Relaxed structures from a DFT study of the gas-phase reaction HfCp2Cl2 + HOSiH2OSiH2OH → Hf(OSiH2OSiH2OH)Cp2Cl + HCl; second reactant: a molecular model of a pair of neighbouring silanols, surface modeled: silica

They can include metastable forms and fragments. Learned potentials proposed many of the starting structures.

A free molecule (10 C, 1 Cl, 15 H, 1 Hf, 3 O and 2 Si atoms, singlet), relaxed in ωB97X-D3(BJ):
32
pbc="F F F"
Hf -0.678 0.136 0.096
C -2.065 1.996 -0.79
H -1.978 2.259 -1.844
C -2.988 1.067 -0.226
H -3.721 0.478 -0.775
C -2.774 1.033 1.166
H -3.292 0.396 1.882
C -1.733 1.956 1.475
H -1.313 2.134 2.465
C -1.321 2.567 0.274
H -0.514 3.289 0.17
C -1.738 -1.761 -1.133
H -2.755 -2.054 -0.872
C -0.548 -2.296 -0.576
H -0.491 -3.046 0.211
C 0.554 -1.653 -1.182
H 1.6 -1.824 -0.934
C 0.05 -0.728 -2.135
H 0.649 -0.067 -2.761
C -1.363 -0.802 -2.114
H -2.042 -0.227 -2.741
Cl -0.501 -0.956 2.279
O 1.08 1.027 0.101
Si 2.644 1.109 -0.305
H 2.781 1.118 -1.785
H 3.235 2.341 0.274
O 3.475 -0.191 0.238
Si 3.557 -1.098 1.602
H 3.446 -0.19 2.774
H 4.849 -1.815 1.574
O 2.387 -2.242 1.646
H 1.51 -1.957 1.948
